Relaxed structures from a DFT study of F on O's site in amorphous In2O3

They can include metastable forms and reference structures, such as a clean host or a free molecule. Learned potentials proposed many of the starting structures, and made any amorphous part.

A periodic cell (FIn72O107, charge +1), relaxed in r2SCAN:
180
Lattice="13.5936 0 0 0 13.5936 0 0 0 13.5936" pbc="T T T"
O 9.854 4.409 0.007
O 3.628 2.82 0.224
In 10.789 8.904 0.198
O 3.445 11.527 0.193
O 0.083 12.39 0.318
In 11.624 12.992 0.349
O 8.332 11.835 0.436
In 7.271 10.143 0.512
O 12.745 4.689 0.657
O 1.153 6.718 0.693
In 5.693 7.262 0.716
O 4.007 8.543 0.73
O 9.601 0.405 0.968
O 12.045 1.476 0.969
In 7.967 4.772 0.954
O 5.603 0.538 1.132
O 11.877 7.215 1.099
In 4.701 4.371 1.212
O 13.541 9.69 1.503
In 2.323 9.837 1.521
O 2.507 0.168 1.614
In 0.424 0.888 1.646
In 1.089 4.728 1.608
In 10.951 5.377 1.564
O 7.027 8.517 1.787
In 4.361 12.456 1.838
O 1.259 2.763 1.927
In 10.159 2.149 1.968
O 6.237 5.62 2.033
O 8.219 2.952 2.104
O 9.154 6.257 2.11
O 10.292 9.511 2.13
O 3.064 5.159 2.191
O 5.998 10.998 2.163
In 13.589 7.657 2.292
In 9.115 12.305 2.256
In 3.19 2.007 2.351
O 11.238 12.217 2.388
In 6.651 1.677 2.577
O 5.009 2.912 2.874
O 11.063 3.799 2.907
In 8.914 8.133 2.943
In 12.114 10.282 2.933
O 3.134 11.009 2.984
O 1.913 8.35 3.122
O 7.872 0.122 3.366
O 0.559 5.867 3.359
In 5.726 9.184 3.437
O 13.447 0.754 3.601
In 2.875 6.522 3.725
O 4.731 7.383 3.818
O 8.421 11.008 3.764
O 4.788 13.198 3.795
In 6.568 12.113 4.016
O 10.47 1.326 4.106
In 6.394 6.037 4.066
O 12.774 8.526 4.095
In 11.855 13.213 4.17
O 2.651 2.235 4.342
O 7.319 7.972 4.353
O 12.913 11.397 4.531
In 11.326 3.147 4.814
O 9.938 8.576 4.838
In 3.536 11.828 4.879
In 1.113 8.964 4.974
O 5.437 10.536 4.991
O 8.198 5.53 5.111
In 0.947 1.53 5.207
In 8.83 0.501 5.29
O 2.685 4.984 5.284
In 0.564 5.175 5.313
In 4.072 3.23 5.433
O 13.3 3.307 5.376
O 5.61 4.612 5.378
In 9.427 10.556 5.527
O 7.372 2.01 5.585
O 10.353 12.495 5.58
O 1.879 13.104 5.603
O 1.842 7.277 5.997
In 11.625 8.153 6.006
O 2.206 10.43 5.965
O 7.186 12.686 6.031
F 12.7 0.335 6.106
In 8.485 7.381 6.125
In 7.442 3.999 6.219
In 0.468 11.677 6.243
O 4.472 1.4 6.363
O 10.4 3.771 6.525
O 12.842 6.312 6.472
O 13.294 9.326 6.696
O 7.941 9.533 6.711
In 6.271 0.788 6.971
In 6.24 10.913 6.981
O 4.35 12.067 6.959
In 3.172 5.825 7.2
O 10.306 6.994 7.206
In 2.994 0.231 7.319
O 1.427 1.683 7.272
O 10.602 10.04 7.268
O 9.299 0.676 7.358
O 3.926 3.944 7.532
In 11.209 13.236 7.521
In 11.46 5.241 7.724
O 7.416 6.721 7.809
In 0.578 7.655 7.754
In 3.208 10.445 7.957
O 12.939 11.946 7.97
In 9.751 2.618 8.218
O 7.733 3.572 8.237
O 5.124 9.62 8.205
O 11.65 1.576 8.415
O 4.161 6.912 8.596
In 8.927 9.727 8.581
In 0.116 2.236 8.727
O 1.606 6.084 8.71
In 12.193 10.066 8.708
O 7.541 11.414 8.688
O 2.21 12.229 8.652
O 13.069 4.214 8.753
O 1.847 9.1 8.771
In 5.967 7.8 8.88
O 6.743 0.759 8.961
O 12.541 8.016 9.015
O 3.876 0.905 9.092
O 10.163 4.518 9.238
In 8.498 13.232 9.241
In 3.838 2.939 9.263
In 8.206 5.461 9.309
O 10.538 12.547 9.388
In 2.664 7.583 9.931
In 0.478 12.4 9.88
O 7.489 8.972 9.956
O 9.242 1.528 10.056
O 1.932 3.138 10.118
O 10.426 9.583 10.061
O 13.428 0.735 10.217
In 7.227 2.356 10.288
In 0.612 4.958 10.358
O 6.568 6.453 10.44
In 3.575 13.009 10.427
In 11.313 1.028 10.524
In 11.312 7.621 10.605
In 6.707 10.838 10.656
O 12.793 10.951 10.696
O 5.256 3.235 10.807
O 9.489 6.635 10.845
O 4.715 11.355 10.762
O 8.034 4.156 11.064
In 10.581 11.357 11.232
O 8.402 12.034 11.168
O 12.151 5.722 11.256
O 1.392 6.692 11.438
O 3.87 8.245 11.422
O 1.904 12.099 11.383
In 10.216 4.511 11.479
O 11.486 2.818 11.584
In 7.89 7.749 11.695
In 6.061 4.975 11.864
O 7.022 1.059 11.991
O 3.549 0.775 12.078
O 10.669 13.355 12.094
In 2.258 2.577 12.201
O 12.306 8.415 12.327
O 0.842 4.13 12.369
O 6.167 9.697 12.428
In 3.984 10.085 12.371
In 13.488 10.345 12.81
In 8.529 13.5 12.762
In 13.191 6.47 12.904
In 5.312 1.711 12.989
In 2.778 7.265 13.018
O 8.89 9.014 13.008
O 0.805 1.342 13.074
In 12.844 2.885 13.112
O 7.214 6.369 13.141
O 1.791 9.452 13.063
O 4.434 5.862 13.172
O 11.386 10.902 13.172
In 2.024 13.085 13.193
O 6.308 3.637 13.551

A periodic cell (FIn72O107, charge +1), relaxed in HSE06:
180
Lattice="13.5936 0 0 0 13.5936 0 0 0 13.5936" pbc="T T T"
O 3.636 2.83 0.198
In 10.789 8.903 0.2
O 3.444 11.543 0.191
O 0.074 12.373 0.277
In 11.632 12.985 0.348
In 7.273 10.138 0.532
O 8.316 11.836 0.461
O 12.759 4.673 0.663
O 1.15 6.714 0.688
In 5.698 7.259 0.719
O 4.003 8.527 0.738
In 7.971 4.779 0.93
O 9.612 0.393 0.968
O 12.053 1.468 0.968
O 5.611 0.506 1.109
O 11.884 7.195 1.096
In 4.705 4.374 1.182
In 10.955 5.362 1.546
O 13.531 9.681 1.527
In 2.322 9.822 1.532
O 2.502 0.192 1.611
In 1.093 4.737 1.617
In 0.433 0.934 1.655
O 7.031 8.51 1.794
In 4.355 12.442 1.84
In 10.166 2.123 1.98
O 1.289 2.783 1.952
O 8.236 2.935 2.038
O 6.241 5.616 2.027
O 9.165 6.231 2.122
O 10.308 9.469 2.14
O 3.074 5.168 2.174
O 5.991 10.981 2.186
In 13.588 7.654 2.288
In 9.111 12.318 2.266
In 3.205 2.013 2.363
O 11.229 12.205 2.387
In 6.672 1.668 2.502
O 5.035 2.888 2.782
O 11.049 3.784 2.896
In 8.93 8.099 2.944
In 12.108 10.27 2.941
O 3.093 11.027 2.97
O 1.914 8.334 3.139
O 7.857 0.132 3.367
O 0.571 5.872 3.358
In 5.767 9.169 3.461
O 13.455 0.733 3.601
In 2.899 6.518 3.704
O 4.748 7.378 3.833
O 8.429 11.047 3.785
O 4.769 13.164 3.792
In 6.558 12.115 4.019
O 10.473 1.316 4.101
In 6.391 6.019 4.062
O 12.78 8.509 4.092
In 11.851 13.204 4.163
O 7.341 7.949 4.348
O 2.678 2.238 4.361
O 12.885 11.392 4.534
In 11.352 3.129 4.792
O 9.939 8.584 4.846
In 3.521 11.807 4.869
In 1.104 8.931 4.988
O 5.442 10.528 4.987
O 8.162 5.531 5.139
In 0.964 1.517 5.196
In 8.829 0.484 5.292
O 13.326 3.303 5.32
O 5.605 4.561 5.342
O 2.684 5.024 5.296
In 0.572 5.173 5.301
In 4.03 3.244 5.513
In 9.424 10.552 5.538
O 7.4 1.997 5.617
O 10.348 12.495 5.581
O 1.874 13.093 5.611
In 11.631 8.116 5.982
O 2.171 10.424 5.952
O 7.157 12.694 6.034
F 12.677 0.344 6.098
O 1.843 7.295 6.051
In 8.491 7.382 6.131
In 7.421 3.98 6.205
In 0.454 11.674 6.226
O 4.473 1.421 6.427
O 10.462 3.736 6.515
O 12.866 6.286 6.477
O 13.263 9.299 6.684
O 7.934 9.55 6.718
O 4.321 12.043 6.938
In 6.28 0.797 6.975
In 6.225 10.912 6.981
O 10.329 6.948 7.144
In 3.14 5.859 7.231
In 2.988 0.213 7.327
O 1.411 1.662 7.265
O 10.562 10.051 7.292
O 9.303 0.669 7.355
In 11.204 13.242 7.523
O 3.877 3.975 7.56
In 11.478 5.212 7.707
O 7.449 6.778 7.839
In 0.559 7.668 7.777
In 3.193 10.437 7.94
O 12.93 11.936 7.949
In 9.746 2.618 8.202
O 7.76 3.604 8.208
O 5.107 9.611 8.18
O 11.638 1.574 8.42
O 4.162 6.915 8.624
In 8.897 9.756 8.598
In 0.101 2.22 8.711
O 1.591 6.108 8.734
In 12.157 10.077 8.695
O 7.516 11.43 8.703
O 2.204 12.214 8.654
O 13.086 4.195 8.769
O 1.858 9.091 8.767
In 5.966 7.811 8.889
O 6.763 0.792 8.956
O 12.525 8.046 9.02
O 3.846 0.895 9.103
O 10.174 4.521 9.218
In 8.495 13.241 9.238
In 3.85 2.926 9.268
In 8.219 5.466 9.295
O 10.527 12.557 9.383
In 2.661 7.595 9.946
In 0.474 12.396 9.873
O 9.244 1.533 10.039
O 7.469 8.996 9.982
O 1.97 3.146 10.14
O 10.406 9.598 10.069
O 13.409 0.726 10.19
In 7.248 2.358 10.313
In 0.633 4.947 10.361
O 6.587 6.461 10.437
In 3.568 13.011 10.442
In 11.302 1.038 10.524
In 11.324 7.64 10.614
In 6.707 10.86 10.685
O 12.79 10.956 10.681
O 5.291 3.255 10.766
O 9.508 6.65 10.819
O 4.721 11.376 10.781
O 8.052 4.168 11.04
In 10.599 11.372 11.221
O 8.403 12.047 11.17
O 12.158 5.741 11.258
O 3.835 8.282 11.441
O 1.892 12.145 11.38
In 10.231 4.527 11.456
O 1.411 6.679 11.451
O 11.469 2.815 11.597
In 7.919 7.739 11.687
In 6.072 4.985 11.848
O 7.043 1.075 12.019
O 3.553 0.782 12.082
O 10.675 13.356 12.096
In 2.257 2.576 12.206
O 0.823 4.109 12.348
O 12.301 8.415 12.341
In 3.996 10.104 12.389
O 6.157 9.754 12.459
In 13.479 10.353 12.825
In 8.532 13.482 12.771
In 13.194 6.466 12.905
In 5.308 1.701 12.992
In 2.783 7.272 13.024
O 8.884 8.986 13.031
O 0.807 1.355 13.094
In 12.837 2.885 13.102
O 7.208 6.382 13.132
O 1.775 9.472 13.095
O 4.445 5.878 13.164
O 11.378 10.896 13.162
In 2.015 13.09 13.203
O 6.308 3.651 13.522
O 9.85 4.476 13.561
